Relaxed structures from a DFT study of Sn on Si's site at the Si core of the basal 90° Shockley partial in SiC (P63mc)

They can include metastable forms and reference structures, such as a clean host or a free molecule. Learned potentials proposed many of the starting structures, and made any amorphous part.

The defect in the dipole's cell (C448Si447Sn, charge +1, net moment 1 μB), relaxed in r2SCAN:
896
Lattice="19.5527 -20.1928 -1.5565 17.7566 20.1928 1.5522 0 0 12.3107" pbc="T T T"
Si 8.974 -2.385 -0.185
C 8.888 -5.503 -0.063
C 26.434 -2.763 -0.067
C 17.584 -17.963 -0.012
Si 19.377 -17.34 -0.008
C 19.457 -15.448 -0.01
Si 15.948 -14.785 -0.01
Si 21.246 -14.824 -0.011
C 15.973 -12.899 -0.011
C 21.283 -12.923 -0.013
Si 14.209 -12.268 -0.011
Si 19.513 -12.288 -0.012
Si 24.853 -12.314 -0.02
C 14.204 -10.397 -0.012
C 19.518 -10.397 -0.011
C 24.863 -10.402 -0.014
Si 12.428 -9.785 -0.014
Si 17.74 -9.765 -0.011
Si 23.079 -9.764 -0.012
Si 28.432 -9.765 -0.015
C 12.409 -7.913 -0.019
C 17.715 -7.873 -0.01
C 23.065 -7.857 -0.01
C 28.441 -7.833 -0.009
Si 8.881 -7.35 -0.035
Si 14.168 -7.28 -0.012
Si 19.483 -7.244 -0.01
Si 24.844 -7.218 -0.01
Si 30.237 -7.217 -0.021
C 14.126 -5.404 -0.009
C 19.428 -5.354 -0.008
C 24.804 -5.314 -0.008
C 30.268 -5.303 -0.028
Si 10.642 -4.885 -0.019
Si 5.409 -4.812 -0.021
Si 15.869 -4.748 -0.006
Si 21.19 -4.713 -0.01
Si 26.585 -4.661 -0.003
Si 32.092 -4.694 -0.016
C 10.652 -3.055 -0.009
C 5.492 -2.926 -0.019
C 15.77 -2.857 0.001
C 21.075 -2.815 -0.013
C 32.202 -2.786 -0.031
Si 13.985 -2.253 0.003
Si 3.793 -2.238 0.011
Si 19.256 -2.201 -0.006
Si 24.596 -2.142 -0.018
Si 30.43 -2.116 -0.04
C 13.784 -0.366 0.028
C 19.054 -0.314 -0.002
C 36.012 -0.303 -0.005
C 4.056 -0.346 0.072
Si 5.935 0.243 0.123
Si 11.99 0.229 0.071
Si 27.194 0.594 0.355
Si 9.406 0.205 1.202
C 8.072 -3.027 1.363
Si 25.076 0.523 1.411
C 8.969 2.095 1.413
C 20.235 -17.98 1.534
C 22.121 -15.467 1.53
C 16.811 -15.428 1.528
Si 23.922 -14.853 1.522
Si 18.589 -14.806 1.528
C 13.328 -12.875 1.529
C 18.624 -12.911 1.527
C 23.953 -12.942 1.521
Si 16.859 -12.277 1.528
Si 22.178 -12.299 1.526
C 11.548 -10.405 1.527
C 16.858 -10.396 1.527
C 22.187 -10.4 1.527
C 27.539 -10.412 1.522
Si 9.772 -9.802 1.524
Si 15.083 -9.773 1.527
Si 20.405 -9.766 1.528
Si 25.759 -9.76 1.525
C 9.763 -7.94 1.511
C 15.059 -7.891 1.526
C 20.384 -7.866 1.53
C 25.758 -7.835 1.529
Si 11.527 -7.322 1.526
Si 16.82 -7.256 1.529
Si 22.158 -7.235 1.529
Si 27.546 -7.186 1.533
C 6.256 -5.455 1.516
C 11.507 -5.462 1.529
C 16.767 -5.371 1.532
C 22.106 -5.339 1.531
C 27.55 -5.245 1.544
Si 8.029 -4.875 1.457
Si 13.239 -4.785 1.53
Si 18.519 -4.728 1.532
Si 23.878 -4.694 1.532
Si 29.419 -4.675 1.531
C 2.892 -2.871 1.542
C 13.165 -2.895 1.542
C 18.406 -2.834 1.534
C 23.761 -2.793 1.533
C 29.641 -2.802 1.528
Si 6.373 -2.358 1.526
Si 11.394 -2.31 1.526
Si 16.604 -2.217 1.542
Si 21.924 -2.183 1.532
Si 33.136 -2.176 1.528
C 21.694 -0.297 1.529
C 33.366 -0.279 1.507
Si 19.89 0.327 1.539
Si 35.172 0.34 1.528
Si 29.981 0.445 1.525
C 19.726 2.219 1.542
Si 5.185 2.796 1.544
Si 10.753 2.757 1.515
Si 16.153 2.822 1.546
Si 21.468 2.866 1.54
Si 31.878 2.917 1.545
C 5.25 4.696 1.536
C 10.689 4.659 1.531
C 16.069 4.712 1.543
C 21.398 4.748 1.545
C 31.931 4.794 1.544
Si 7.058 5.306 1.508
Si 12.47 5.315 1.539
Si 17.838 5.355 1.543
Si 28.428 5.471 1.549
C 7.077 7.228 1.527
C 12.444 7.226 1.54
C 17.799 7.25 1.543
C 23.119 7.283 1.547
C 28.426 7.33 1.543
Si 10.655 7.851 1.537
Si 16.013 7.869 1.543
Si 21.341 7.888 1.544
Si 26.65 7.923 1.548
C 10.658 9.771 1.541
C 16.008 9.764 1.544
C 21.329 9.765 1.543
C 26.643 9.781 1.538
Si 14.23 10.4 1.543
Si 19.558 10.396 1.543
Si 24.866 10.386 1.54
C 14.252 12.308 1.546
C 19.572 12.287 1.544
C 24.865 12.252 1.535
Si 16.042 12.928 1.546
Si 21.347 12.899 1.542
C 16.098 14.824 1.548
C 21.39 14.781 1.543
Si 17.896 15.449 1.549
Sn 27.631 -2.103 1.59
C 11.155 -0.42 1.592
C 1.347 -0.317 1.552
C 16.392 -0.331 1.559
Si 3.156 0.303 1.568
Si 14.569 0.285 1.583
C 3.355 2.194 1.552
C 14.383 2.178 1.55
C 30.108 2.323 1.558
C 24.92 2.377 1.553
Si 26.664 3.011 1.605
C 26.665 4.858 1.574
Si 23.146 5.406 1.551
C 18.01 17.346 1.555
Si 16.265 17.993 1.551
C 28.217 -0.06 1.726
C 6.746 -0.522 1.759
C 8.277 -0.526 2.472
Si 8.808 -2.357 2.906
Si 8.881 -7.337 3.045
C 8.877 -5.478 3.02
Si 10.616 -4.829 3.049
C 24.404 -0.249 3.005
C 30.826 -0.239 3.025
Si 7.943 2.718 2.972
C 7.955 4.641 3.026
C 17.58 -17.962 3.068
Si 19.373 -17.339 3.071
C 19.455 -15.448 3.068
Si 15.955 -14.776 3.068
Si 21.244 -14.823 3.067
C 15.978 -12.894 3.068
C 21.282 -12.922 3.065
Si 14.21 -12.271 3.069
Si 19.512 -12.288 3.067
Si 24.855 -12.315 3.058
C 14.206 -10.401 3.067
C 19.517 -10.398 3.068
C 24.865 -10.403 3.063
Si 12.431 -9.79 3.065
Si 17.739 -9.766 3.068
Si 23.079 -9.765 3.066
Si 28.432 -9.764 3.063
C 12.416 -7.924 3.06
C 17.714 -7.875 3.068
C 23.066 -7.856 3.068
C 28.441 -7.832 3.072
Si 14.17 -7.281 3.063
Si 19.482 -7.245 3.069
Si 24.846 -7.217 3.069
Si 30.238 -7.217 3.078
C 14.129 -5.405 3.064
C 19.426 -5.355 3.071
C 24.807 -5.314 3.072
C 30.27 -5.303 3.09
Si 5.41 -4.817 3.065
Si 15.869 -4.746 3.071
Si 21.189 -4.714 3.071
Si 26.588 -4.659 3.103
Si 32.097 -4.701 3.078
C 5.497 -2.94 3.073
C 10.574 -2.935 3.056
C 15.766 -2.853 3.078
C 21.07 -2.819 3.072
C 32.218 -2.801 3.092
Si 3.788 -2.248 3.081
Si 13.976 -2.247 3.085
Si 19.254 -2.202 3.075
Si 24.627 -2.143 3.073
Si 30.463 -2.117 3.079
C 13.698 -0.365 3.14
C 3.974 -0.35 3.111
C 19.048 -0.316 3.074
C 36.006 -0.301 3.078
Si 5.768 0.24 3.147
Si 0.511 0.322 3.095
Si 17.245 0.311 3.087
Si 22.546 0.358 3.05
Si 32.58 0.372 3.061
C 6.07 2.131 3.068
C 11.663 2.12 3.086
C 17.072 2.204 3.082
C 22.356 2.245 3.081
C 32.719 2.264 3.079
Si 2.492 2.831 3.094
Si 13.453 2.782 3.09
Si 18.824 2.844 3.079
Si 24.07 2.931 3.1
Si 34.496 2.877 3.079
Si 29.29 3.021 3.094
C 13.378 4.681 3.08
C 18.742 4.729 3.081
C 24.032 4.801 3.1
C 29.305 4.865 3.084
Si 9.76 5.278 3.065
Si 15.157 5.335 3.082
Si 20.5 5.374 3.082
Si 31.077 5.449 3.083
Si 25.781 5.455 3.108
C 9.758 7.207 3.075
C 15.123 7.238 3.082
C 20.464 7.262 3.083
C 25.769 7.317 3.091
Si 7.978 7.859 3.069
Si 13.334 7.858 3.081
Si 18.683 7.878 3.082
Si 23.993 7.908 3.086
Si 29.312 7.927 3.083
C 13.333 9.765 3.083
C 18.673 9.765 3.082
C 23.982 9.772 3.08
Si 11.554 10.415 3.081
Si 16.899 10.398 3.082
Si 22.21 10.392 3.081
C 11.57 12.339 3.084
C 16.919 12.297 3.084
C 22.216 12.271 3.08
Si 13.368 12.948 3.084
Si 18.701 12.917 3.084
Si 23.989 12.87 3.074
C 18.755 14.808 3.087
C 13.415 14.852 3.085
Si 20.541 15.427 3.085
Si 15.228 15.466 3.087
C 15.341 17.366 3.089
Si 18.916 17.979 3.095
C 26.44 -2.762 3.222
Si 11.819 0.22 3.187
C 27.534 2.412 3.16
Si 27.886 0.616 3.449
Si 8.34 0.214 4.293
C 8.058 -3.006 4.496
Si 29.996 0.553 4.491
C 8.797 2.081 4.503
C 20.233 -17.978 4.609
C 22.12 -15.465 4.604
C 16.806 -15.432 4.607
Si 23.921 -14.851 4.597
Si 18.587 -14.808 4.608
C 13.323 -12.885 4.607
C 18.623 -12.913 4.607
C 23.953 -12.94 4.597
Si 16.858 -12.278 4.608
Si 22.178 -12.298 4.603
C 11.549 -10.406 4.604
C 16.858 -10.397 4.607
C 22.188 -10.398 4.606
C 27.538 -10.413 4.599
Si 9.772 -9.803 4.599
Si 15.083 -9.771 4.606
Si 20.406 -9.764 4.606
Si 25.758 -9.761 4.603
C 9.764 -7.942 4.584
C 15.059 -7.889 4.605
C 20.386 -7.864 4.608
C 25.757 -7.837 4.608
Si 11.526 -7.319 4.59
Si 16.819 -7.256 4.607
Si 22.161 -7.231 4.607
Si 27.543 -7.193 4.616
C 6.257 -5.462 4.597
C 11.505 -5.456 4.582
C 16.766 -5.371 4.609
C 22.112 -5.333 4.61
C 27.533 -5.262 4.632
Si 8.02 -4.866 4.556
Si 13.245 -4.796 4.604
Si 18.518 -4.728 4.61
Si 23.884 -4.681 4.611
Si 29.337 -4.617 4.606
C 2.894 -2.865 4.622
C 13.179 -2.917 4.613
C 18.404 -2.835 4.613
C 23.766 -2.774 4.619
C 29.334 -2.635 4.594
Si 11.413 -2.363 4.626
Si 6.378 -2.298 4.609
Si 16.605 -2.217 4.617
Si 21.926 -2.181 4.613
Si 33.149 -2.176 4.617
C 1.362 -0.317 4.643
C 16.404 -0.331 4.624
C 21.697 -0.296 4.586
C 33.37 -0.28 4.612
Si 14.593 0.287 4.641
Si 19.889 0.329 4.605
Si 35.17 0.341 4.62
Si 25.117 0.393 4.591
C 3.37 2.188 4.636
C 14.398 2.18 4.623
C 19.722 2.219 4.618
C 24.962 2.288 4.631
C 30.149 2.4 4.625
Si 10.684 2.684 4.599
Si 5.205 2.781 4.628
Si 16.161 2.825 4.621
Si 21.462 2.866 4.617
Si 31.903 2.947 4.62
C 10.656 4.619 4.61
C 5.257 4.686 4.616
C 16.073 4.714 4.62
C 21.395 4.75 4.621
C 31.944 4.815 4.62
Si 7.065 5.292 4.588
Si 12.453 5.295 4.616
Si 17.84 5.356 4.62
Si 23.14 5.418 4.627
Si 28.427 5.46 4.632
C 7.08 7.22 4.604
C 12.436 7.215 4.618
C 17.8 7.251 4.621
C 23.116 7.29 4.625
C 28.426 7.323 4.624
Si 10.653 7.852 4.614
Si 16.014 7.869 4.62
Si 21.339 7.891 4.622
Si 26.651 7.921 4.627
C 10.657 9.771 4.618
C 16.008 9.765 4.621
C 21.327 9.767 4.62
C 26.643 9.779 4.616
Si 14.231 10.402 4.621
Si 19.557 10.396 4.621
Si 24.867 10.388 4.617
C 14.252 12.311 4.623
C 19.571 12.286 4.622
C 24.866 12.257 4.612
Si 16.042 12.929 4.623
Si 21.346 12.898 4.62
C 16.098 14.825 4.626
C 21.389 14.779 4.622
Si 17.896 15.45 4.627
C 18.01 17.349 4.633
Si 16.263 17.994 4.632
Si 27.358 -2.078 4.698
C 6.595 -0.402 4.688
Si 3.183 0.298 4.668
Si 26.666 2.996 4.678
C 26.662 4.848 4.652
C 11.024 -0.533 4.836
C 26.898 -0.228 4.773
C 9.482 -0.554 5.513
Si 8.974 -2.385 5.971
C 17.581 -17.964 6.144
Si 19.375 -17.341 6.148
C 19.456 -15.449 6.146
Si 15.942 -14.791 6.145
Si 21.246 -14.825 6.145
C 15.97 -12.903 6.145
C 21.283 -12.923 6.143
Si 14.207 -12.27 6.144
Si 19.512 -12.288 6.144
Si 24.853 -12.314 6.136
C 14.203 -10.399 6.143
C 19.518 -10.397 6.145
C 24.863 -10.402 6.141
Si 12.428 -9.786 6.142
Si 17.74 -9.765 6.145
Si 23.082 -9.76 6.143
Si 28.433 -9.768 6.14
C 12.409 -7.914 6.137
C 17.716 -7.874 6.146
C 23.072 -7.848 6.146
C 28.443 -7.84 6.147
Si 8.881 -7.35 6.12
Si 14.168 -7.28 6.144
Si 19.483 -7.244 6.146
Si 24.854 -7.206 6.146
Si 30.235 -7.213 6.138
C 8.888 -5.503 6.092
C 14.126 -5.404 6.147
C 19.427 -5.354 6.148
C 30.26 -5.291 6.134
Si 10.642 -4.885 6.136
Si 5.41 -4.812 6.134
Si 15.869 -4.748 6.149
Si 21.189 -4.712 6.148
Si 32.084 -4.693 6.143
C 10.652 -3.055 6.146
C 5.492 -2.926 6.137
C 21.067 -2.815 6.15
C 32.165 -2.784 6.138
Si 30.376 -2.115 6.123
C 24.256 -0.261 6.106
C 30.649 -0.218 6.083
Si 22.492 0.355 6.133
Si 32.51 0.376 6.128
C 11.69 2.121 6.142
Si 7.955 2.722 6.091
C 7.959 4.644 6.126
Si 9.76 5.281 6.144
Si 7.978 7.859 6.146
C 24.823 -5.289 6.152
Si 26.615 -4.629 6.187
C 15.768 -2.857 6.156
Si 13.984 -2.253 6.158
Si 3.793 -2.238 6.166
Si 19.252 -2.201 6.153
Si 24.632 -2.128 6.17
C 13.784 -0.366 6.183
C 4.057 -0.346 6.227
C 19.054 -0.314 6.154
C 36.013 -0.303 6.154
Si 11.99 0.229 6.226
Si 0.505 0.324 6.17
Si 17.238 0.311 6.167
C 6.101 2.14 6.184
C 17.069 2.204 6.163
C 22.35 2.246 6.153
C 32.703 2.26 6.157
C 27.518 2.362 6.223
Si 2.489 2.834 6.168
Si 13.465 2.794 6.153
Si 18.824 2.841 6.159
Si 24.067 2.937 6.152
Si 34.489 2.872 6.16
Si 29.275 2.961 6.176
C 13.383 4.688 6.156
C 18.742 4.728 6.16
C 24.03 4.803 6.16
C 29.295 4.827 6.169
Si 15.16 5.338 6.157
Si 20.5 5.374 6.161
Si 31.067 5.433 6.16
Si 25.781 5.453 6.182
C 9.759 7.209 6.152
C 15.125 7.239 6.158
C 20.464 7.261 6.161
C 25.769 7.316 6.169
Si 13.335 7.857 6.156
Si 18.683 7.878 6.16
Si 23.992 7.907 6.163
Si 29.311 7.927 6.16
C 13.335 9.763 6.158
C 18.672 9.764 6.16
C 23.983 9.772 6.157
Si 11.556 10.409 6.159
Si 16.899 10.398 6.16
Si 22.21 10.392 6.159
C 11.576 12.326 6.164
C 16.919 12.297 6.162
C 22.217 12.27 6.158
Si 13.371 12.944 6.165
Si 18.701 12.918 6.162
Si 23.99 12.867 6.153
C 13.422 14.845 6.17
C 18.755 14.809 6.165
Si 20.542 15.43 6.164
Si 15.231 15.464 6.168
C 15.349 17.363 6.175
Si 18.918 17.979 6.176
C 26.559 -2.686 6.262
Si 5.935 0.243 6.278
Si 27.189 0.55 6.501
Si 9.406 0.205 7.357
C 8.072 -3.027 7.518
Si 8.029 -4.875 7.613
Si 25.066 0.536 7.577
C 8.969 2.095 7.568
C 20.235 -17.98 7.689
C 22.121 -15.467 7.685
C 16.807 -15.431 7.683
Si 23.922 -14.853 7.677
Si 18.587 -14.807 7.683
C 13.326 -12.88 7.684
C 18.622 -12.912 7.683
C 23.953 -12.941 7.677
Si 16.857 -12.279 7.682
Si 22.178 -12.298 7.681
C 11.548 -10.407 7.682
C 16.858 -10.397 7.682
C 22.189 -10.397 7.682
C 27.539 -10.413 7.677
Si 9.772 -9.803 7.679
Si 15.083 -9.773 7.682
Si 20.406 -9.764 7.683
Si 25.759 -9.76 7.68
C 9.763 -7.94 7.667
C 15.059 -7.892 7.681
C 20.387 -7.864 7.685
C 25.76 -7.836 7.684
Si 11.527 -7.322 7.681
Si 16.819 -7.256 7.684
Si 22.162 -7.23 7.685
Si 27.548 -7.198 7.688
C 6.256 -5.455 7.671
C 11.506 -5.462 7.685
C 16.765 -5.372 7.687
C 22.111 -5.334 7.686
C 27.555 -5.274 7.699
Si 13.238 -4.785 7.685
Si 18.517 -4.728 7.687
Si 23.883 -4.683 7.688
Si 29.383 -4.663 7.687
C 2.893 -2.871 7.697
C 13.165 -2.895 7.697
C 18.401 -2.834 7.69
C 23.764 -2.785 7.689
C 29.451 -2.76 7.687
Si 6.374 -2.358 7.682
Si 11.394 -2.31 7.681
Si 16.601 -2.217 7.697
Si 21.925 -2.181 7.688
Si 33.118 -2.177 7.683
C 11.155 -0.42 7.748
C 1.349 -0.317 7.707
C 16.39 -0.331 7.714
C 21.696 -0.295 7.685
C 33.355 -0.281 7.663
Si 3.157 0.302 7.724
Si 14.568 0.285 7.739
Si 19.89 0.328 7.695
Si 35.167 0.339 7.684
Si 29.933 0.405 7.672
C 3.356 2.193 7.707
C 14.383 2.178 7.705
C 19.727 2.22 7.697
C 30.087 2.292 7.712
C 24.918 2.382 7.708
Si 5.185 2.796 7.7
Si 10.753 2.757 7.671
Si 16.153 2.822 7.701
Si 21.467 2.867 7.696
Si 31.864 2.902 7.699
C 5.25 4.696 7.691
C 10.689 4.659 7.686
C 16.069 4.712 7.698
C 21.397 4.749 7.701
C 31.922 4.783 7.699
C 26.666 4.851 7.728
Si 7.058 5.306 7.664
Si 12.47 5.314 7.695
Si 17.838 5.355 7.698
Si 23.145 5.407 7.706
Si 28.427 5.466 7.704
C 7.077 7.228 7.682
C 12.445 7.225 7.696
C 17.799 7.25 7.699
C 23.119 7.283 7.702
C 28.426 7.327 7.699
Si 10.655 7.85 7.693
Si 16.013 7.869 7.698
Si 21.341 7.889 7.7
Si 26.65 7.923 7.704
C 10.658 9.768 7.697
C 16.008 9.764 7.699
C 21.329 9.765 7.698
C 26.643 9.781 7.694
Si 14.23 10.399 7.699
Si 19.558 10.396 7.699
Si 24.866 10.386 7.695
C 14.253 12.307 7.702
C 19.572 12.286 7.7
C 24.865 12.252 7.69
Si 16.043 12.927 7.702
Si 21.348 12.899 7.697
C 16.099 14.823 7.706
C 21.39 14.781 7.698
Si 17.896 15.449 7.706
C 18.011 17.346 7.713
Si 16.265 17.993 7.711
Si 27.653 -2.103 7.752
Si 26.666 3.001 7.755
C 6.746 -0.522 7.914
C 28.155 -0.24 7.867
C 8.277 -0.526 8.627
Si 8.808 -2.357 9.061
Si 7.943 2.718 9.127
C 17.579 -17.962 9.221
Si 19.373 -17.339 9.225
C 19.454 -15.448 9.223
Si 15.953 -14.778 9.223
Si 21.244 -14.823 9.222
C 15.977 -12.895 9.223
C 21.282 -12.922 9.22
Si 14.21 -12.271 9.223
Si 19.511 -12.288 9.221
Si 24.855 -12.316 9.213
C 14.205 -10.401 9.222
C 19.518 -10.397 9.222
C 24.865 -10.403 9.218
Si 12.431 -9.79 9.22
Si 17.739 -9.766 9.222
Si 23.082 -9.761 9.221
Si 28.433 -9.768 9.218
C 12.415 -7.924 9.215
C 17.715 -7.875 9.223
C 23.072 -7.849 9.223
C 28.443 -7.839 9.226
Si 8.881 -7.337 9.201
Si 14.17 -7.281 9.219
Si 19.483 -7.245 9.223
Si 24.854 -7.207 9.223
Si 30.235 -7.213 9.229
C 8.877 -5.478 9.175
C 14.129 -5.405 9.22
C 19.426 -5.355 9.225
C 24.825 -5.293 9.222
C 30.262 -5.292 9.238
Si 5.41 -4.817 9.22
Si 10.616 -4.829 9.205
Si 15.868 -4.746 9.226
Si 21.187 -4.713 9.224
Si 32.089 -4.701 9.229
Si 26.617 -4.632 9.224
C 5.498 -2.94 9.228
C 10.574 -2.935 9.212
C 15.765 -2.853 9.234
C 21.063 -2.819 9.221
C 32.182 -2.8 9.234
C 26.565 -2.69 9.207
Si 3.788 -2.248 9.236
Si 13.975 -2.247 9.241
Si 19.25 -2.202 9.227
Si 24.668 -2.131 9.195
Si 30.406 -2.123 9.227
C 19.046 -0.316 9.228
C 30.798 -0.25 9.175
C 36.006 -0.302 9.231
C 24.412 -0.242 9.16
Si 0.511 0.322 9.249
Si 17.244 0.312 9.241
Si 22.545 0.361 9.207
Si 32.565 0.37 9.212
C 6.07 2.131 9.223
C 11.663 2.12 9.242
C 17.071 2.204 9.238
C 22.357 2.246 9.237
C 32.71 2.259 9.234
Si 2.492 2.83 9.249
Si 13.453 2.782 9.245
Si 18.824 2.844 9.235
Si 34.491 2.875 9.233
Si 29.282 3.006 9.247
C 7.955 4.641 9.181
C 13.378 4.68 9.236
C 18.742 4.73 9.236
C 29.301 4.854 9.238
Si 9.76 5.277 9.22
Si 15.157 5.335 9.238
Si 20.5 5.375 9.238
Si 31.073 5.442 9.238
C 9.758 7.206 9.23
C 15.123 7.238 9.237
C 20.464 7.262 9.238
C 25.769 7.316 9.245
Si 7.978 7.859 9.224
Si 13.334 7.858 9.237
Si 18.683 7.878 9.237
Si 23.992 7.908 9.241
Si 29.311 7.926 9.238
C 13.333 9.765 9.238
C 18.673 9.764 9.237
C 23.983 9.772 9.235
Si 11.554 10.414 9.236
Si 16.899 10.398 9.238
Si 22.21 10.392 9.236
C 11.57 12.34 9.239
C 16.92 12.296 9.24
C 22.216 12.271 9.236
Si 13.368 12.948 9.239
Si 18.701 12.917 9.239
Si 23.99 12.87 9.229
C 18.756 14.807 9.242
C 13.413 14.851 9.24
Si 20.542 15.427 9.24
Si 15.225 15.465 9.243
C 15.33 17.367 9.245
C 13.698 -0.365 9.296
C 3.975 -0.35 9.266
Si 5.768 0.24 9.302
Si 11.819 0.22 9.343
C 27.529 2.379 9.302
Si 24.07 2.933 9.258
C 24.032 4.801 9.255
Si 25.781 5.455 9.26
Si 18.918 17.979 9.251
Si 27.867 0.574 9.584
Si 8.34 0.214 10.449
C 9.764 -7.942 10.739
Si 11.526 -7.319 10.745
C 11.505 -5.456 10.738
Si 8.02 -4.866 10.712
C 8.058 -3.006 10.652
C 23.769 -2.776 10.735
Si 21.927 -2.181 10.75
C 21.694 -0.296 10.737
Si 29.994 0.547 10.652
C 8.797 2.081 10.658
Si 7.065 5.292 10.743
C 20.233 -17.978 10.763
C 22.121 -15.465 10.759
C 16.808 -15.431 10.762
Si 23.921 -14.851 10.752
Si 18.588 -14.807 10.763
C 13.324 -12.882 10.763
C 18.623 -12.912 10.761
C 23.953 -12.94 10.752
Si 16.859 -12.277 10.762
Si 22.178 -12.298 10.757
C 11.549 -10.406 10.759
C 16.858 -10.396 10.762
C 22.188 -10.399 10.759
C 27.538 -10.413 10.755
Si 9.772 -9.804 10.754
Si 15.083 -9.771 10.76
Si 20.406 -9.764 10.761
Si 25.758 -9.761 10.757
C 15.058 -7.889 10.759
C 20.386 -7.864 10.762
C 25.757 -7.838 10.761
Si 16.819 -7.256 10.762
Si 22.161 -7.231 10.762
Si 27.543 -7.194 10.762
C 6.257 -5.462 10.753
C 16.766 -5.371 10.764
C 22.112 -5.333 10.761
C 27.532 -5.263 10.769
Si 13.245 -4.796 10.759
Si 18.518 -4.728 10.765
Si 23.884 -4.682 10.757
Si 29.337 -4.619 10.766
C 2.894 -2.865 10.777
C 13.179 -2.917 10.769
C 18.404 -2.835 10.768
C 29.335 -2.637 10.77
Si 11.413 -2.363 10.782
Si 6.378 -2.299 10.764
Si 16.605 -2.217 10.772
Si 33.148 -2.177 10.756
Si 27.36 -2.081 10.788
C 6.595 -0.403 10.844
C 1.362 -0.317 10.797
C 16.404 -0.331 10.779
C 33.366 -0.281 10.759
Si 3.183 0.298 10.823
Si 14.593 0.287 10.796
Si 19.888 0.328 10.759
Si 35.169 0.341 10.771
Si 25.118 0.393 10.753
C 3.37 2.188 10.79
C 14.398 2.18 10.779
C 19.722 2.219 10.772
C 24.962 2.287 10.787
C 30.14 2.393 10.779
Si 10.684 2.684 10.754
Si 5.205 2.781 10.783
Si 16.161 2.825 10.776
Si 21.462 2.866 10.774
Si 31.899 2.944 10.776
Si 26.666 2.994 10.824
C 10.656 4.619 10.766
C 5.257 4.686 10.771
C 16.073 4.713 10.775
C 21.395 4.75 10.777
C 26.662 4.846 10.799
C 31.941 4.812 10.776
Si 12.453 5.294 10.772
Si 17.84 5.356 10.776
Si 23.14 5.418 10.783
Si 28.427 5.458 10.786
C 7.08 7.22 10.76
C 12.436 7.214 10.773
C 17.8 7.251 10.776
C 23.116 7.29 10.78
C 28.426 7.322 10.778
Si 10.653 7.851 10.769
Si 16.014 7.869 10.775
Si 21.339 7.891 10.777
Si 26.651 7.921 10.781
C 10.658 9.769 10.773
C 16.008 9.764 10.776
C 21.328 9.767 10.775
C 26.643 9.778 10.771
Si 14.231 10.402 10.776
Si 19.557 10.396 10.777
Si 24.867 10.388 10.773
C 14.253 12.31 10.777
C 19.572 12.286 10.778
C 24.866 12.256 10.767
Si 16.043 12.928 10.778
Si 21.347 12.898 10.776
C 16.099 14.824 10.779
C 21.39 14.779 10.777
Si 17.896 15.45 10.781
C 18.01 17.349 10.786
Si 16.263 17.993 10.783
C 26.908 -0.229 10.942
C 11.024 -0.534 10.992
C 9.483 -0.554 11.669
C 30.665 -0.213 12.239
Si 7.955 2.722 12.246
C 24.246 -0.269 12.256
Si 0.504 0.324 12.323
Si 17.238 0.311 12.322
Si 22.49 0.351 12.285
Si 32.521 0.379 12.282
C 6.101 2.14 12.339
C 11.69 2.121 12.297
C 17.069 2.203 12.318
C 22.35 2.244 12.308
C 32.707 2.263 12.311
Si 2.489 2.834 12.323
Si 13.465 2.794 12.309
Si 18.824 2.841 12.315
Si 24.068 2.935 12.312
Si 34.492 2.874 12.314
Si 29.276 2.969 12.334
C 7.959 4.644 12.281
C 13.383 4.687 12.311
C 18.742 4.728 12.315
C 24.031 4.802 12.316
C 29.297 4.834 12.324
Si 9.76 5.281 12.3
Si 15.16 5.338 12.312
Si 20.5 5.373 12.316
Si 31.069 5.437 12.317
Si 25.782 5.452 12.335
C 9.759 7.209 12.307
C 15.125 7.239 12.313
C 20.464 7.261 12.316
C 25.769 7.315 12.322
Si 7.978 7.859 12.302
Si 13.335 7.857 12.311
Si 18.683 7.878 12.316
Si 23.993 7.907 12.318
Si 29.311 7.928 12.315
C 13.335 9.763 12.313
C 18.672 9.764 12.315
C 23.983 9.771 12.313
Si 11.556 10.409 12.312
Si 16.899 10.398 12.316
Si 22.21 10.391 12.314
C 11.576 12.326 12.315
C 16.919 12.297 12.317
C 22.217 12.27 12.313
Si 13.371 12.944 12.317
Si 18.701 12.918 12.317
Si 23.99 12.867 12.308
C 13.422 14.845 12.319
C 18.755 14.809 12.319
Si 20.542 15.43 12.319
Si 15.231 15.464 12.319
C 15.348 17.364 12.319
Si 18.918 17.979 12.33
C 27.514 2.392 12.372
